Relaxed surfaces of TlTa8W6Si14N35 (P-6)

Miller indices refer to the conventional cell with roughly a = 7.7 Å, c = 15.2 Å. A slab's termination, or an adsorbate's site, needn't be the most stable one. Unless it was free, the lattice is the bulk crystal's, which may come from another functional.

A (0001) slab (70 N, 28 Si, 16 Ta, 2 Tl and 12 W atoms), relaxed in r2SCAN:
128
Lattice="7.7132 0 0 0 13.3596 0 0 0 30.1162" pbc="T T F"
Tl 0.004 13.351 7.821
N 1.634 0.318 10.117
N 6.622 1.252 10.113
N 1.097 3.178 10.134
N 6.066 4.132 10.124
N 3.309 5.087 10.126
N 0.546 6.038 10.129
N 5.506 7.004 10.126
N 2.749 7.95 10.129
N 4.956 9.87 10.129
N 2.206 10.821 10.139
N 7.175 11.788 10.116
N 4.41 12.721 10.134
N 3.856 2.223 10.152
N 0 8.91 10.158
Si 5.509 2.557 10.648
Si 2.754 3.51 10.65
Si 7.711 4.459 10.634
Si 4.96 5.413 10.631
Si 2.202 6.357 10.633
Si 7.157 7.309 10.643
Si 4.402 8.269 10.634
Si 3.859 11.127 10.646
Si 3.313 0.637 10.657
Si 0.555 1.612 10.689
Si 1.658 9.217 10.653
Si 6.604 10.169 10.651
Si 1.118 12.074 10.694
Si 6.046 13.035 10.691
N 3.289 0.604 12.368
N 0.533 1.602 12.382
N 5.544 2.54 12.361
N 2.733 3.514 12.367
N 0 4.449 12.379
N 4.984 5.408 12.352
N 2.193 6.339 12.354
N 7.154 7.29 12.363
N 4.393 8.294 12.355
N 1.68 9.237 12.371
N 6.595 10.214 12.365
N 3.857 11.137 12.387
N 1.123 12.098 12.385
N 6.056 13.019 12.382
Ta -0.001 0 13.643
Ta 4.956 0.952 13.629
Ta 2.202 1.911 13.63
W 7.165 2.872 13.645
Ta 4.412 3.818 13.614
W 1.645 4.771 13.634
W 6.616 5.719 13.631
Ta 3.857 6.68 13.606
Ta 1.102 7.63 13.616
Ta 6.057 8.592 13.615
W 3.31 9.55 13.639
Ta 0.554 10.497 13.631
W 5.5 11.449 13.65
W 2.761 12.398 13.652
N 4.975 5.414 15.046
N 2.201 6.345 15.049
N 4.394 8.282 15.049
N 3.299 0.627 15.064
N 0.537 1.602 15.067
N 5.521 2.543 15.056
N 2.75 3.51 15.056
N 0 4.453 15.053
N 7.155 7.307 15.053
N 1.664 9.223 15.06
N 6.607 10.189 15.06
N 3.857 11.133 15.063
N 1.118 12.093 15.07
N 6.057 13.024 15.068
Ta 0.001 0 16.51
Ta 4.959 0.95 16.5
Ta 2.201 1.912 16.502
W 7.166 2.87 16.477
Ta 4.411 3.817 16.485
W 1.643 4.77 16.466
W 6.618 5.718 16.464
Ta 3.856 6.68 16.473
Ta 1.099 7.631 16.487
Ta 6.059 8.591 16.486
W 3.309 9.552 16.472
Ta 0.555 10.498 16.503
W 5.501 11.451 16.483
W 2.759 12.399 16.485
N 5.537 2.557 17.746
N 0 4.457 17.729
N 4.98 5.418 17.731
N 2.2 6.339 17.734
N 7.145 7.284 17.748
N 4.389 8.282 17.735
N 6.59 10.194 17.75
N 3.856 11.129 17.737
N 3.298 0.61 17.753
N 0.536 1.615 17.761
N 2.738 3.534 17.751
N 1.688 9.22 17.755
N 1.127 12.087 17.765
N 6.05 13.019 17.762
Si 4.975 5.394 19.423
Si 2.189 6.355 19.425
Si 4.411 8.291 19.427
Si 3.3 0.629 19.473
Si 0.545 1.589 19.482
Si 5.514 2.537 19.463
Si 2.748 3.489 19.465
Si 0.002 4.448 19.47
Si 7.169 7.316 19.459
Si 1.652 9.237 19.469
Si 6.611 10.19 19.467
Si 3.854 11.139 19.482
Si 1.104 12.093 19.485
Si 6.059 13.037 19.483
N 1.65 0.325 19.991
N 6.606 1.27 19.988
N 3.857 2.23 19.959
N 1.1 3.19 19.987
N 6.063 4.141 19.977
N 3.319 5.108 20
N 0.554 6.041 19.982
N 5.491 6.998 20
N 2.765 7.932 20.003
N 0 8.903 19.964
N 4.954 9.858 19.982
N 2.21 10.812 19.992
N 7.166 11.766 19.99
N 4.403 12.718 19.987
Tl 3.86 6.671 22.295

A (10-10) slab (70 N, 28 Si, 16 Ta, 2 Tl and 12 W atoms), relaxed in r2SCAN with the first 51 atoms held:
128
Lattice="7.7132 0 0 0 15.2162 0 0 0 27.9383" pbc="T T F"
N 4.394 0 11.566
N 4.391 2.69 11.561
Si 4.406 4.395 11.569
Si 4.406 10.821 11.569
N 4.391 12.526 11.561
N 2.757 4.939 11.906
N 2.757 10.277 11.906
Ta 1.101 1.436 12.217
Ta 1.101 13.78 12.217
N 7.155 0 12.542
Si 7.163 4.408 12.535
Si 7.163 10.808 12.535
N 7.15 2.693 12.561
N 7.15 12.524 12.561
N 5.5 4.939 12.847
N 5.5 10.277 12.847
Ta 3.857 1.433 13.168
Tl 3.857 7.608 13.168
Ta 3.857 13.783 13.168
N 2.201 0 13.504
N 2.197 2.69 13.509
Si 2.196 4.395 13.492
Si 2.196 10.821 13.492
N 2.197 12.526 13.509
N 0.551 4.927 13.809
N 0.551 10.289 13.809
W 6.617 1.417 14.13
W 6.617 13.8 14.13
N 4.975 0 14.435
N 4.982 2.69 14.435
Si 4.967 4.395 14.444
Si 4.967 10.821 14.444
N 4.982 12.526 14.435
N 3.314 4.939 14.752
N 3.314 10.277 14.752
W 1.644 1.417 15.078
W 1.644 13.8 15.078
N 0 0 15.395
N 0 2.676 15.395
Si 0 4.42 15.395
Si 0 10.796 15.395
N 0 12.54 15.395
N 6.064 4.927 15.711
N 6.064 10.289 15.711
Ta 4.411 1.436 16.031
Ta 4.411 13.78 16.031
N 2.75 0 16.339
N 2.736 2.693 16.324
Si 2.751 4.408 16.349
Si 2.751 10.808 16.349
N 2.736 12.524 16.324
N 1.356 2.707 7.52
N 1.356 12.51 7.52
W 2.833 1.444 7.575
W 2.833 13.772 7.575
N 1.452 0 7.796
Si 1.018 4.286 8.032
Si 1.018 10.93 8.032
N 7.26 4.947 8.149
N 7.26 10.269 8.149
W 5.427 1.388 8.467
W 5.427 13.828 8.467
Si 3.914 4.542 8.613
Si 3.914 10.674 8.613
N 3.9 2.687 8.715
N 3.9 12.529 8.715
N 3.904 0 8.762
N 2.235 4.893 9.093
N 2.235 10.323 9.093
Ta 0.577 1.428 9.234
Ta 0.577 13.788 9.234
N 6.598 2.669 9.549
N 6.598 12.547 9.549
N 6.684 0 9.625
Si 6.615 4.463 9.603
Si 6.615 10.753 9.603
N 4.973 4.909 10.014
N 4.973 10.307 10.014
W 3.302 1.421 10.316
W 3.302 13.795 10.316
N 1.648 0 10.601
N 1.66 2.666 10.596
N 1.66 12.55 10.596
Si 1.645 4.42 10.652
Si 1.645 10.796 10.652
N 7.706 4.864 10.969
N 7.706 10.352 10.969
Ta 6.078 1.437 11.231
Ta 6.078 13.779 11.231
N 1.092 4.875 16.634
N 1.092 10.341 16.634
W 7.193 1.412 17.002
W 7.193 13.804 17.002
N 5.555 0 17.279
N 5.552 2.658 17.323
Si 5.49 4.429 17.277
Si 5.49 10.787 17.277
N 5.552 12.558 17.323
N 3.86 4.878 17.565
N 3.86 10.338 17.565
Ta 2.281 1.458 17.981
Ta 2.281 13.758 17.981
N 0.585 0 18.29
N 0.559 2.664 18.326
Si 0.601 4.473 18.302
Si 0.601 10.743 18.302
N 0.559 12.553 18.326
N 6.623 4.911 18.518
N 6.623 10.305 18.518
N 3.423 0 18.992
Ta 4.912 1.469 18.957
Ta 4.912 13.747 18.957
N 3.322 2.691 19.199
N 3.322 12.526 19.199
Si 3.234 4.464 19.268
Si 3.234 10.752 19.268
N 1.669 5.031 19.423
N 1.669 10.186 19.423
Ta 7.522 1.515 19.84
Ta 7.522 13.701 19.84
Si 5.786 4.383 19.928
Si 5.786 10.833 19.928
N 6.192 0 20.027
N 6.186 2.787 20.308
N 4.394 5.091 20.333
N 4.394 10.125 20.333
N 6.186 12.429 20.308
Tl 2.625 7.608 20.41

A (11-20) slab (105 N, 42 Si, 24 Ta, 3 Tl and 18 W atoms), relaxed in r2SCAN with the first 82 atoms held:
192
Lattice="13.3596 0 0 0 15.2162 0 0 0 27.0331" pbc="T T F"
N 2.544 0 11.327
W 11.45 1.417 11.307
N 2.549 2.693 11.347
Si 2.547 4.408 11.318
N 7.001 4.939 11.306
N 7.001 10.277 11.306
Si 2.547 10.808 11.318
N 2.549 12.524 11.347
W 11.45 13.8 11.307
N 13.024 0 11.863
Ta 8.591 1.436 11.864
N 13.019 2.69 11.86
Si 13.036 4.395 11.859
N 4.137 4.927 11.87
N 4.137 10.289 11.87
Si 13.036 10.821 11.859
N 13.019 12.526 11.86
Ta 8.591 13.78 11.864
N 10.189 0 12.413
W 5.718 1.417 12.423
N 10.204 2.693 12.398
Si 10.179 4.408 12.414
N 1.262 4.939 12.419
N 1.262 10.277 12.419
Si 10.179 10.808 12.414
N 10.204 12.524 12.398
W 5.718 13.8 12.423
N 7.307 0 12.962
W 2.871 1.417 12.972
N 7.287 2.693 12.956
Si 7.313 4.408 12.97
N 11.776 4.939 12.976
N 11.776 10.277 12.976
Si 7.313 10.808 12.97
N 7.287 12.524 12.956
W 2.871 13.8 12.972
N 4.453 0 13.519
Ta 0 1.433 13.519
N 4.453 2.676 13.519
Si 4.453 4.42 13.519
N 8.906 4.902 13.519
Tl 0 7.608 13.519
N 8.906 10.314 13.519
Si 4.453 10.796 13.519
N 4.453 12.54 13.519
Ta 0 13.783 13.519
N 1.602 0 14.057
Ta 10.497 1.436 14.074
N 1.608 2.69 14.054
Si 1.6 4.395 14.069
N 6.04 4.927 14.07
N 6.04 10.289 14.07
Si 1.6 10.821 14.069
N 1.608 12.526 14.054
Ta 10.497 13.78 14.074
N 12.093 0 14.638
Ta 7.631 1.436 14.62
N 12.093 2.69 14.644
Si 12.084 4.395 14.63
N 3.183 4.927 14.618
N 3.183 10.289 14.618
Si 12.084 10.821 14.63
N 12.093 12.526 14.644
Ta 7.631 13.78 14.62
N 9.223 0 15.184
W 4.77 1.417 15.163
N 9.228 2.693 15.203
Si 9.227 4.408 15.174
N 0.322 4.939 15.162
N 0.322 10.277 15.162
Si 9.227 10.808 15.174
N 9.228 12.524 15.203
W 4.77 13.8 15.163
N 6.344 0 15.72
Ta 1.911 1.436 15.721
N 6.339 2.69 15.716
Si 6.356 4.395 15.716
N 10.817 4.927 15.727
N 10.817 10.289 15.727
Si 6.356 10.821 15.716
N 6.339 12.526 15.716
Ta 1.911 13.78 15.721
W 4.765 1.321 7.554
W 4.765 13.895 7.554
N 6.269 2.602 7.765
N 6.269 12.614 7.765
Ta 1.805 1.405 7.997
Ta 1.805 13.811 7.997
N 6.156 0 8.068
N 3.408 2.666 8.293
Si 6.4 4.187 8.307
Si 6.4 11.029 8.307
N 3.408 12.55 8.293
Si 3.363 4.474 8.42
Si 3.363 10.743 8.42
N 3.389 0 8.58
W 12.42 1.372 8.639
N 7.797 4.985 8.626
N 7.797 10.231 8.626
W 12.42 13.844 8.639
N 0.563 2.714 8.952
Si 0.606 4.501 9.032
Si 0.606 10.715 9.032
N 0.563 12.502 8.952
N 0.61 0 9.126
N 5.012 4.837 9.108
N 5.012 10.379 9.108
W 9.623 1.345 9.241
W 9.623 13.872 9.241
N 11.13 2.7 9.462
Tl 6.899 7.608 9.487
N 11.13 12.516 9.462
Ta 6.686 1.438 9.588
Si 11.178 4.487 9.586
Si 11.178 10.729 9.586
Ta 6.686 13.778 9.588
N 11.147 0 9.692
N 2.206 4.86 9.705
N 2.206 10.357 9.705
N 8.28 2.67 10.101
Si 8.285 4.436 10.145
Si 8.285 10.78 10.145
N 8.28 12.546 10.101
N 8.217 0 10.177
Ta 3.788 1.44 10.187
Ta 3.788 13.776 10.187
N 12.743 4.916 10.257
N 12.743 10.3 10.257
N 5.413 2.669 10.749
N 9.875 4.887 10.741
N 9.875 10.33 10.741
N 5.413 12.547 10.749
N 5.394 0 10.756
Ta 0.944 1.461 10.752
Si 5.397 4.423 10.784
Si 5.397 10.793 10.784
Ta 0.944 13.755 10.752
N 3.522 0 16.237
N 7.935 4.868 16.202
N 7.935 10.348 16.202
W 12.303 1.422 16.316
N 3.518 2.654 16.272
Si 3.531 4.439 16.253
Si 3.531 10.777 16.253
N 3.518 12.562 16.272
W 12.303 13.795 16.316
N 5.087 4.909 16.753
N 5.087 10.307 16.753
N 0.566 0 16.856
W 9.525 1.458 16.901
N 0.572 2.644 16.856
Si 0.56 4.449 16.879
Si 0.56 10.767 16.879
N 0.572 12.572 16.856
W 9.525 13.758 16.901
N 11.088 0 17.198
N 11.12 2.617 17.33
N 2.211 4.873 17.303
N 2.211 10.343 17.303
N 11.12 12.6 17.33
Ta 6.674 1.484 17.487
Si 11.155 4.493 17.465
Si 11.155 10.723 17.465
Ta 6.674 13.732 17.487
N 8.296 0 17.727
N 8.329 2.652 17.876
Si 8.302 4.458 17.941
N 12.715 4.905 17.875
N 12.715 10.311 17.875
Si 8.302 10.758 17.941
N 8.329 12.564 17.876
Ta 3.903 1.478 18.01
Ta 3.903 13.738 18.01
N 5.35 0 18.292
N 9.828 4.97 18.346
N 9.828 10.247 18.346
N 5.419 2.725 18.445
N 5.419 12.491 18.445
Ta 1.145 1.537 18.489
Si 5.454 4.536 18.522
Si 5.454 10.68 18.522
Ta 1.145 13.679 18.489
Tl 7.833 7.608 18.732
Si 2.844 4.394 18.832
N 7.013 5.067 18.841
N 7.013 10.149 18.841
Si 2.844 10.822 18.832
N 2.39 0 18.879
N 2.418 2.779 19.116
N 2.418 12.437 19.116
N 4.155 5.09 19.427
N 4.155 10.126 19.427

A (12-30) slab (175 N, 70 Si, 40 Ta, 5 Tl and 30 W atoms), relaxed in r2SCAN with the first 128 atoms held:
320
Lattice="15.2162 0 0 0 20.4071 0 0 0 27.5326" pbc="T T F"
N 4.939 0.01 11.667
N 10.277 0.01 11.667
N 4.939 2.91 11.676
N 10.277 2.91 11.676
N 4.902 5.831 11.667
N 10.314 5.831 11.667
N 4.927 8.75 11.666
N 10.289 8.75 11.666
N 4.927 11.659 11.664
N 10.289 11.659 11.664
N 4.939 14.571 11.658
N 10.277 14.571 11.658
N 4.927 17.49 11.671
N 10.289 17.49 11.671
Ta 1.433 1.458 12.508
Tl 7.608 1.458 12.508
Ta 13.783 1.458 12.508
Ta 1.436 4.373 12.512
Ta 13.78 4.373 12.512
Ta 1.436 7.291 12.507
Ta 13.78 7.291 12.507
W 1.417 10.203 12.499
W 13.8 10.203 12.499
Ta 1.436 13.116 12.507
Ta 13.78 13.116 12.507
W 1.417 16.042 12.512
W 13.8 16.042 12.512
W 1.417 18.942 12.514
W 13.8 18.942 12.514
N 0 8.762 13.344
N 2.69 8.767 13.339
Si 4.395 8.75 13.342
Si 10.821 8.75 13.342
N 12.526 8.767 13.339
N 0 11.65 13.347
N 2.693 11.633 13.336
N 12.524 11.633 13.336
Si 4.408 11.66 13.347
Si 10.808 11.66 13.347
N 0 14.584 13.342
N 2.693 14.603 13.333
N 12.524 14.603 13.333
N 0 20.393 13.339
N 2.69 20.387 13.337
N 12.526 20.387 13.337
N 0 2.913 13.368
N 2.69 2.914 13.374
Si 4.395 2.92 13.358
Si 10.821 2.92 13.358
N 12.526 2.914 13.374
N 0 5.834 13.361
N 2.693 5.833 13.381
Si 4.408 5.828 13.353
Si 10.808 5.828 13.353
N 12.524 5.833 13.381
Si 4.408 14.58 13.351
Si 10.808 14.58 13.351
N 0 17.492 13.35
N 2.676 17.492 13.35
Si 4.42 17.492 13.35
Si 10.796 17.492 13.35
N 12.54 17.492 13.35
Si 4.395 20.398 13.351
Si 10.821 20.398 13.351
N 4.939 1.452 14.183
N 10.277 1.452 14.183
N 4.927 4.372 14.195
N 10.289 4.372 14.195
N 4.939 7.299 14.192
N 10.277 7.299 14.192
N 4.939 10.198 14.201
N 10.277 10.198 14.201
N 4.902 13.119 14.192
N 10.314 13.119 14.192
N 4.927 16.038 14.191
N 10.289 16.038 14.191
N 4.927 18.947 14.188
N 10.289 18.947 14.188
W 1.417 2.923 15.037
W 13.8 2.923 15.037
W 1.417 5.823 15.038
W 13.8 5.823 15.038
Ta 1.433 8.746 15.033
Tl 7.608 8.746 15.033
Ta 13.783 8.746 15.033
Ta 1.436 11.661 15.037
Ta 13.78 11.661 15.037
Ta 1.436 14.579 15.031
Ta 13.78 14.579 15.031
W 1.417 17.491 15.024
W 13.8 17.491 15.024
Ta 1.436 20.404 15.032
Ta 13.78 20.404 15.032
N 0 1.466 15.866
N 2.693 1.484 15.857
Si 4.408 1.461 15.875
Si 10.808 1.461 15.875
N 12.524 1.484 15.857
N 0 4.373 15.875
N 2.676 4.373 15.875
Si 4.42 4.373 15.875
Si 10.796 4.373 15.875
N 12.54 4.373 15.875
N 0 7.274 15.864
N 2.69 7.268 15.862
Si 4.395 7.279 15.875
Si 10.821 7.279 15.875
N 12.526 7.268 15.862
N 0 10.201 15.892
N 2.69 10.203 15.898
Si 4.395 10.209 15.883
Si 10.821 10.209 15.883
N 12.526 10.203 15.898
N 0 13.122 15.886
N 2.693 13.121 15.906
Si 4.408 13.117 15.877
Si 10.808 13.117 15.877
N 12.524 13.121 15.906
Si 4.395 16.038 15.866
Si 10.821 16.038 15.866
N 0 16.051 15.868
N 2.69 16.055 15.864
N 12.526 16.055 15.864
N 0 18.938 15.872
N 2.693 18.921 15.861
Si 4.408 18.948 15.872
Si 10.808 18.948 15.872
N 12.524 18.921 15.861
Ta 1.372 7.292 7.41
Ta 13.844 7.292 7.41
Ta 1.406 18.982 7.42
Ta 13.81 18.982 7.42
W 1.357 1.488 7.52
W 13.859 1.488 7.52
W 1.324 4.29 7.507
W 13.893 4.29 7.507
Ta 1.403 10.204 7.492
Ta 13.813 10.204 7.492
Ta 1.397 13.106 7.462
Ta 13.819 13.106 7.462
Tl 7.608 14.544 7.491
W 1.356 16.073 7.577
W 13.86 16.073 7.577
N 2.719 5.791 7.926
N 12.497 5.791 7.926
N 2.717 14.608 7.983
N 12.499 14.608 7.983
N 2.704 17.501 8.043
N 12.512 17.501 8.043
N 2.708 0.034 8.075
N 12.509 0.034 8.075
Si 4.496 2.827 8.105
Si 10.72 2.827 8.105
Si 4.48 8.82 8.117
Si 10.736 8.82 8.117
N 2.645 2.887 8.203
N 12.571 2.887 8.203
N 2.656 8.745 8.194
N 12.56 8.745 8.194
N 2.679 11.655 8.178
Si 4.501 11.66 8.194
Si 10.715 11.66 8.194
N 12.538 11.655 8.178
Si 4.525 14.588 8.186
Si 10.691 14.588 8.186
Si 4.514 17.496 8.166
Si 10.702 17.496 8.166
Si 4.454 0.014 8.291
Si 10.762 0.014 8.291
N 0 2.907 8.349
N 0 5.879 8.269
N 0 8.737 8.291
N 0 11.646 8.302
N 0 14.519 8.298
N 0 17.576 8.304
N 0 20.391 8.273
Si 4.264 5.813 8.576
Si 10.952 5.813 8.576
N 4.881 4.345 9.142
N 10.335 4.345 9.142
N 4.866 7.289 9.133
N 10.35 7.289 9.133
N 4.899 1.453 9.196
N 10.317 1.453 9.196
N 4.866 10.21 9.172
N 10.35 10.21 9.172
N 4.883 13.129 9.156
N 10.333 13.129 9.156
N 4.872 16.043 9.164
N 10.344 16.043 9.164
N 4.863 18.953 9.169
N 10.353 18.953 9.169
Ta 1.452 0.003 9.948
Ta 13.764 0.003 9.948
Ta 1.442 5.834 9.93
Ta 13.774 5.834 9.93
W 1.418 2.915 9.973
W 13.798 2.915 9.973
W 1.417 8.749 9.954
W 13.799 8.749 9.954
W 1.424 11.653 9.963
W 13.792 11.653 9.963
Ta 1.45 14.563 9.955
Ta 13.766 14.563 9.955
Ta 1.45 17.506 9.963
Ta 13.766 17.506 9.963
N 0 1.458 10.798
N 2.673 1.471 10.808
Si 4.401 1.46 10.833
Si 10.815 1.46 10.833
N 12.543 1.471 10.808
N 0 4.382 10.798
N 2.683 4.353 10.791
Si 4.425 4.355 10.837
Si 10.791 4.355 10.837
N 12.533 4.353 10.791
N 0 7.292 10.786
N 2.679 7.318 10.784
Si 4.426 7.31 10.834
Si 10.791 7.31 10.834
N 12.537 7.318 10.784
N 0 10.205 10.796
N 2.656 10.2 10.813
Si 4.43 10.212 10.823
Si 10.787 10.212 10.823
N 12.56 10.2 10.813
N 0 13.108 10.791
N 2.681 13.095 10.79
Si 4.438 13.117 10.822
Si 10.778 13.117 10.822
N 12.535 13.095 10.79
N 0 16.035 10.814
N 2.675 16.037 10.828
Si 4.431 16.029 10.83
Si 10.786 16.029 10.83
N 12.541 16.037 10.828
Si 4.432 18.941 10.836
Si 10.785 18.941 10.836
N 0 18.951 10.811
N 2.68 18.954 10.839
N 12.536 18.954 10.839
N 4.868 0.003 16.629
N 10.348 0.003 16.629
N 4.899 2.922 16.631
N 10.317 2.922 16.631
N 4.899 5.825 16.631
N 10.317 5.825 16.631
N 4.906 8.742 16.626
N 10.31 8.742 16.626
N 4.865 14.582 16.642
N 10.352 14.582 16.642
N 4.888 17.489 16.639
N 10.329 17.489 16.639
N 4.882 11.659 16.65
N 10.334 11.659 16.65
W 1.451 4.388 17.586
W 13.765 4.388 17.586
W 1.444 13.1 17.634
W 13.772 13.1 17.634
Ta 1.513 1.549 17.71
Ta 13.703 1.549 17.71
Ta 1.494 7.233 17.682
Ta 13.722 7.233 17.682
W 1.464 10.215 17.656
W 13.752 10.215 17.656
Ta 1.491 16.025 17.702
Ta 13.725 16.025 17.702
Ta 1.527 18.925 17.767
Ta 13.689 18.925 17.767
N 0 0.015 18.152
N 0 2.983 18.219
N 0 5.81 18.202
N 0 8.777 18.189
N 0 11.669 18.231
N 0 14.529 18.196
N 0 17.476 18.237
N 2.679 0.022 18.348
N 12.537 0.022 18.348
N 2.656 8.827 18.312
N 12.56 8.827 18.312
N 2.637 11.644 18.321
N 12.579 11.644 18.321
Si 4.52 0.01 18.428
Si 10.697 0.01 18.428
Si 4.504 2.902 18.414
Si 10.712 2.902 18.414
N 2.706 3.001 18.356
N 12.51 3.001 18.356
N 2.688 5.76 18.355
N 12.528 5.76 18.355
Si 4.487 5.852 18.416
Si 10.729 5.852 18.416
Si 4.488 8.736 18.435
Si 10.728 8.736 18.435
Si 4.491 11.67 18.44
Si 10.725 11.67 18.44
N 2.647 14.505 18.364
N 12.569 14.505 18.364
Si 4.463 14.551 18.415
Si 10.754 14.551 18.415
N 2.709 17.469 18.4
Si 4.529 17.496 18.42
Si 10.688 17.496 18.42
N 12.507 17.469 18.4
N 5.02 1.469 19.049
N 10.197 1.469 19.049
N 5.138 4.379 19.038
Tl 7.608 4.379 19.013
N 10.078 4.379 19.038
N 4.994 7.285 19.038
N 10.222 7.285 19.038
N 5.047 16.012 19.047
N 10.169 16.012 19.047
N 4.912 10.201 19.09
N 10.305 10.201 19.09
N 5 13.124 19.061
N 10.217 13.124 19.061
Tl 7.608 15.403 19.143
N 5.004 18.952 19.056
N 10.213 18.952 19.056
